Relaxed crystal structures

Na2Mo2O7 (Cmce), relaxed in r2SCAN+rVV10:
{"group": "Cmce", "cell": {"a": 7.163, "b": 11.752, "c": 14.583}, "sites": [["Na", "8d", 0.2467, 0, 0], ["Na", "8f", 0, 0.1775, 0.157], ["Mo", "8e", 0.25, 0.4164, 0.25], ["Mo", "8f", 0, 0.2479, 0.9167], ["O", "8f", 0, 0.1239, 0.7174], ["O", "8f", 0, 0.1223, 0.4737], ["O", "8f", 0, 0.1385, 0.9991], ["O", "16g", 0.1991, 0.0075, 0.161], ["O", "16g", 0.2018, 0.2342, 0.8453]]}

Rb2Mo2O7 (Ama2), relaxed in r2SCAN+rVV10:
{"group": "Ama2", "cell": {"a": 11.791, "b": 12.742, "c": 10.143}, "sites": [["Rb", "4a", 0, 0, 0.4289], ["Rb", "4b", 0.25, 0.0192, 0.6621], ["Rb", "4b", 0.25, 0.7883, 0.92], ["Rb", "4b", 0.25, 0.2514, 0.9009], ["Mo", "4a", 0, 0, -0.0165], ["Mo", "4b", 0.25, 0.0292, 0.2117], ["Mo", "8c", 1.0147, 0.2457, 0.156], ["O", "4b", 0.25, 0.0183, 0.3845], ["O", "4b", 0.25, 0.1606, 0.1652], ["O", "8c", 0.1225, 0.968, 0.1534], ["O", "8c", 0.1124, 0.9791, 0.8794], ["O", "8c", 0.0359, 0.1427, 0.0269], ["O", "8c", 1.0378, 0.2017, 0.3164], ["O", "8c", 0.1034, 0.3501, 0.1148], ["O", "8c", 0.8761, 0.2921, 0.1481]]}

K2Mo2O7 (P21/c), relaxed in r2SCAN+rVV10:
{"group": "P2_1/c", "cell": {"a": 3.984, "b": 13.334, "c": 5.899, "beta": 90.7}, "sites": [["K", "4e", 0.5164, 0.1649, 0.8299], ["Mo", "4e", 0.068, 0.07, 0.2841], ["O", "2a", 0, 0, 0], ["O", "4e", 0.0052, 0.0836, 0.5892], ["O", "4e", 0.0035, 0.1918, 0.1837], ["O", "4e", 0.5087, 0.06, 0.2769]]}

K2Mo2O7 (P21/c), relaxed in r2SCAN:
{"group": "P2_1/c", "cell": {"a": 4.007, "b": 13.559, "c": 5.915, "beta": 90.65}, "sites": [["K", "4e", 0.5172, 0.1638, 0.8275], ["Mo", "4e", 0.0688, 0.069, 0.2836], ["O", "2a", 0, 0, 0], ["O", "4e", 0.0051, 0.0824, 0.5879], ["O", "4e", 0.0036, 0.1888, 0.184], ["O", "4e", 0.5063, 0.0593, 0.2762]]}

Rb2Mo2O7 (P21/c), relaxed in r2SCAN+rVV10:
{"group": "P2_1/c", "cell": {"a": 4.07, "b": 13.759, "c": 5.944, "beta": 90.73}, "sites": [["Rb", "4e", 0.5159, 0.1699, 0.8286], ["Mo", "4e", 0.0745, 0.0657, 0.2846], ["O", "2a", 0, 0, 0], ["O", "4e", 0.0072, 0.0801, 0.5882], ["O", "4e", 0.0044, 0.1843, 0.19], ["O", "4e", 0.5042, 0.0576, 0.2782]]}

KNaMo2O7 (P21), relaxed in r2SCAN+rVV10:
{"group": "P2_1", "cell": {"a": 3.958, "b": 5.826, "c": 13.236, "beta": 98.43}, "sites": [["Na", "2a", 0.2764, 0.25, 0.6088], ["K", "2a", 0.4468, 0.5977, 0.911], ["Mo", "2a", 0.7502, 0.7077, 0.6684], ["Mo", "2a", 0.9518, 0.1415, 0.8165], ["O", "2a", 1.0414, 0.738, 1.0585], ["O", "2a", 0.8521, 0.4215, 0.7449], ["O", "2a", 0.8918, 0.8332, 0.8263], ["O", "2a", 0.754, 0.5849, 0.5491], ["O", "2a", 0.8108, 0.0145, 0.6528], ["O", "2a", 0.3918, 0.1471, 0.804], ["O", "2a", 0.3139, 0.6959, 0.6823]]}

Na2Mo2O7 (P21), relaxed in r2SCAN+rVV10:
{"group": "P2_1", "cell": {"a": 3.903, "b": 5.385, "c": 13.194, "beta": 98.47}, "sites": [["Na", "2a", 0.3063, 0.25, 0.5807], ["Na", "2a", 0.4348, 0.719, 0.8881], ["Mo", "2a", 0.8942, 0.7238, 0.6751], ["Mo", "2a", 0.8943, 0.231, 0.8925], ["O", "2a", 0.9808, 0.5762, 0.9822], ["O", "2a", 0.8974, 0.4629, 0.7874], ["O", "2a", 0.9028, 0.9573, 0.8188], ["O", "2a", 0.8019, 0.519, 0.5727], ["O", "2a", 0.8077, 0.0088, 0.6141], ["O", "2a", 0.4453, 0.2587, 0.9019], ["O", "2a", 0.3602, 0.7226, 0.698]]}

Ag2Mo2O7 (P21/c), relaxed in r2SCAN+rVV10:
{"group": "P2_1/c", "cell": {"a": 3.832, "b": 12.93, "c": 5.87, "beta": 89.21}, "sites": [["Ag", "4e", 0.5062, 0.1886, 0.6953], ["Mo", "4e", 0.0573, 0.0724, 0.2765], ["O", "2a", 0, 0, 0], ["O", "4e", -0.0087, 0.0877, 0.5919], ["O", "4e", 0.0154, 0.2025, 0.1904], ["O", "4e", 0.5168, 0.0601, 0.2773]]}

Ag2Mo2O7 (P21), relaxed in r2SCAN+rVV10:
{"group": "P2_1", "cell": {"a": 3.88, "b": 12.958, "c": 5.868, "beta": 89.79}, "sites": [["Ag", "2a", 0.5041, 0.1886, 0.4394], ["Ag", "2a", 0.4961, 0.8093, 0.0443], ["Mo", "2a", 0.1394, 0.0686, 0.0236], ["Mo", "2a", 1.0092, 0.9268, 0.469], ["O", "2a", 0.0763, -0.0026, 0.7477], ["O", "2a", 0.074, 0.0831, 0.3414], ["O", "2a", 0.075, 0.9113, 0.1534], ["O", "2a", 0.082, 0.1983, 0.9403], ["O", "2a", 0.0678, 0.7971, 0.5528], ["O", "2a", 0.5913, 0.0575, 0.0241], ["O", "2a", 0.5588, 0.9367, 0.4697]]}

Cs2Mo2O7 (P21/c), relaxed in r2SCAN+rVV10:
{"group": "P2_1/c", "cell": {"a": 4.2, "b": 14.647, "c": 5.976, "beta": 90.74}, "sites": [["Cs", "4e", 0.5177, 0.1714, 0.8202], ["Mo", "4e", 0.0816, 0.0597, 0.2849], ["O", "2a", 0, 0, 0], ["O", "4e", 0.011, 0.0737, 0.5891], ["O", "4e", 0.0032, 0.1718, 0.1999], ["O", "4e", 0.4958, 0.0539, 0.2789]]}

Na4WMo3O14 (P1), relaxed in r2SCAN+rVV10:
{"group": "P1", "cell": {"a": 3.853, "b": 5.4, "c": 13.128, "alpha": 89.19, "beta": 98.51, "gamma": 89.99}, "sites": [["Na", "1a", 0.305, 0.344, 0.582], ["Na", "1a", 0.6923, 0.8122, 0.4223], ["Na", "1a", 0.4472, 0.7678, 0.9093], ["Na", "1a", 0.5505, 0.2529, 0.112], ["Mo", "1a", 0.8929, 0.8118, 0.6855], ["Mo", "1a", 0.1121, 0.2773, 0.3341], ["Mo", "1a", 0.9005, 0.2658, 0.8956], ["W", "1a", 0.0835, 0.7514, 0.1235], ["O", "1a", 0.9966, 0.52, 0.9904], ["O", "1a", 0.0087, 0.0166, 0.031], ["O", "1a", 0.8832, 0.4561, 0.7864], ["O", "1a", 0.1181, 0.933, 0.2357], ["O", "1a", 0.913, 0.9571, 0.8305], ["O", "1a", 0.0926, 0.4361, 0.1908], ["O", "1a", 0.7868, 0.6065, 0.5831], ["O", "1a", 0.2188, 0.0678, 0.4375], ["O", "1a", 0.8315, 0.093, 0.6227], ["O", "1a", 0.1762, 0.5533, 0.399], ["O", "1a", 0.4462, 0.2419, 0.9119], ["O", "1a", 0.557, 0.7291, 0.1097], ["O", "1a", 0.3644, 0.7774, 0.7104], ["O", "1a", 0.6408, 0.2456, 0.3107]]}

Na4WMo3O14 (P21), relaxed in r2SCAN+rVV10:
{"group": "P2_1", "cell": {"a": 7.617, "b": 5.341, "c": 13.197, "beta": 98.44}, "sites": [["Na", "2a", 0.2774, 0.009, 0.1133], ["Na", "2a", 0.7732, 0, 0.0922], ["Na", "2a", 0.8725, 0.4003, 0.4333], ["Na", "2a", 0.3706, 0.4776, 0.4044], ["W", "2a", 0.0135, 0.4956, 0.1123], ["Mo", "2a", 0.5055, 0.4978, 0.1155], ["Mo", "2a", 0.1079, 0.9621, 0.3238], ["Mo", "2a", 0.6137, 0.9617, 0.3242], ["O", "2a", 0.8336, 0.0614, 0.305], ["O", "2a", 0.3331, 0.9093, 0.2993], ["O", "2a", 0.5799, 0.1551, 0.4274], ["O", "2a", 0.1419, 0.1898, 0.4193], ["O", "2a", 0.4777, 0.2442, 0.0203], ["O", "2a", 0.0361, 0.2388, 0.0147], ["O", "2a", 0.097, 0.299, 0.2176], ["O", "2a", 0.5122, 0.3093, 0.2245], ["O", "2a", 0.7755, 0.4499, 0.1076], ["O", "2a", 0.2707, 0.5818, 0.0936], ["O", "2a", 0.6493, 0.6758, 0.3821], ["O", "2a", 0.0727, 0.7027, 0.3968], ["O", "2a", 0.0204, 0.8009, 0.184], ["O", "2a", 0.5725, 0.807, 0.1796]]}

Na2Mo2O7 (P21), relaxed in r2SCAN+rVV10:
{"group": "P2_1", "cell": {"a": 7.632, "b": 5.351, "c": 13.195, "beta": 98.34}, "sites": [["Na", "2a", 0.2759, 0.009, 0.1125], ["Na", "2a", 0.7733, -0.0032, 0.0906], ["Na", "2a", 0.8717, 0.3903, 0.4329], ["Na", "2a", 0.3708, 0.4657, 0.4061], ["Mo", "2a", 0.012, 0.4885, 0.116], ["Mo", "2a", 0.502, 0.498, 0.116], ["Mo", "2a", 0.1082, 0.9476, 0.3242], ["Mo", "2a", 0.6148, 0.9537, 0.3239], ["O", "2a", 0.8351, 0.0524, 0.3057], ["O", "2a", 0.3333, 0.9027, 0.2994], ["O", "2a", 0.5799, 0.1481, 0.4267], ["O", "2a", 0.1403, 0.1763, 0.4194], ["O", "2a", 0.478, 0.2464, 0.0205], ["O", "2a", 0.039, 0.255, 0.0167], ["O", "2a", 0.0971, 0.3024, 0.2206], ["O", "2a", 0.5107, 0.3083, 0.2247], ["O", "2a", 0.7763, 0.4512, 0.1092], ["O", "2a", 0.2717, 0.5862, 0.0946], ["O", "2a", 0.6491, 0.6691, 0.3822], ["O", "2a", 0.0753, 0.6881, 0.3971], ["O", "2a", 0.0221, 0.8044, 0.1829], ["O", "2a", 0.5738, 0.8071, 0.1797]]}

Na4WMo3O14 (P21), relaxed in r2SCAN:
{"group": "P2_1", "cell": {"a": 7.657, "b": 5.381, "c": 13.308, "beta": 98.35}, "sites": [["Na", "2a", 0.2759, 0.009, 0.1114], ["Na", "2a", 0.7736, 0.0008, 0.0933], ["Na", "2a", 0.872, 0.4036, 0.4326], ["Na", "2a", 0.3705, 0.4753, 0.4096], ["W", "2a", 0.0125, 0.4964, 0.1119], ["Mo", "2a", 0.5046, 0.4992, 0.1151], ["Mo", "2a", 0.1081, 0.9604, 0.3227], ["Mo", "2a", 0.6134, 0.9596, 0.3228], ["O", "2a", 0.8327, 0.0546, 0.3046], ["O", "2a", 0.332, 0.9147, 0.2983], ["O", "2a", 0.579, 0.1562, 0.4238], ["O", "2a", 0.1381, 0.1898, 0.4163], ["O", "2a", 0.4793, 0.2517, 0.0195], ["O", "2a", 0.0343, 0.2475, 0.0132], ["O", "2a", 0.0915, 0.2967, 0.215], ["O", "2a", 0.5148, 0.3093, 0.2221], ["O", "2a", 0.7752, 0.4565, 0.106], ["O", "2a", 0.271, 0.5806, 0.0945], ["O", "2a", 0.6461, 0.6781, 0.3826], ["O", "2a", 0.0766, 0.7044, 0.3968], ["O", "2a", 0.0216, 0.7983, 0.1848], ["O", "2a", 0.5711, 0.8065, 0.1801]]}

Na4WMo3O14 (C2/c), relaxed in r2SCAN+rVV10:
{"group": "C2/c", "cell": {"a": 7.179, "b": 11.75, "c": 14.555, "beta": 89.85}, "sites": [["Na", "8f", 0.9965, 0.7493, -0.0011], ["Na", "8f", 0.7466, 0.9246, 0.1575], ["W", "4e", 0, 0.163, 0.25], ["Mo", "4e", 0, 0.6664, 0.25], ["Mo", "8f", 0.751, 0.9982, 0.9165], ["O", "8f", 0.749, 0.8745, 0.7171], ["O", "8f", 0.7515, 0.8722, 0.4737], ["O", "8f", 0.7516, 0.8891, 0.999], ["O", "8f", 0.95, 0.7574, 0.1608], ["O", "8f", 0.5507, 0.7564, 0.1603], ["O", "8f", 0.9524, 0.9847, 0.8436], ["O", "8f", 0.5491, 0.9846, 0.846]]}

Na4WMo3O14 (Cmc21), relaxed in r2SCAN+rVV10:
{"group": "Cmc2_1", "cell": {"a": 7.164, "b": 11.765, "c": 14.612}, "sites": [["Na", "8b", 0.2472, 0.7507, 0], ["Na", "4a", 0, 0.9277, 0.156], ["Na", "4a", 0, 0.573, 0.8429], ["Mo", "8b", 0.2501, 0.1663, 0.2495], ["W", "4a", 0, 0.9984, 0.9163], ["Mo", "4a", 0, 0.5031, 0.0829], ["O", "4a", 0, 0.8745, 0.7175], ["O", "4a", 0, 0.6262, 0.2818], ["O", "4a", 0, 0.8708, 0.4737], ["O", "4a", 0, 0.6264, 0.5259], ["O", "4a", 0, 0.8885, 0.9992], ["O", "4a", 0, 0.6123, 0.0007], ["O", "8b", 0.2, 0.7581, 0.1611], ["O", "8b", 0.1989, 0.7435, 0.8389], ["O", "8b", 0.2032, 0.9851, 0.845], ["O", "8b", 0.2019, 0.5165, 0.1541]]}
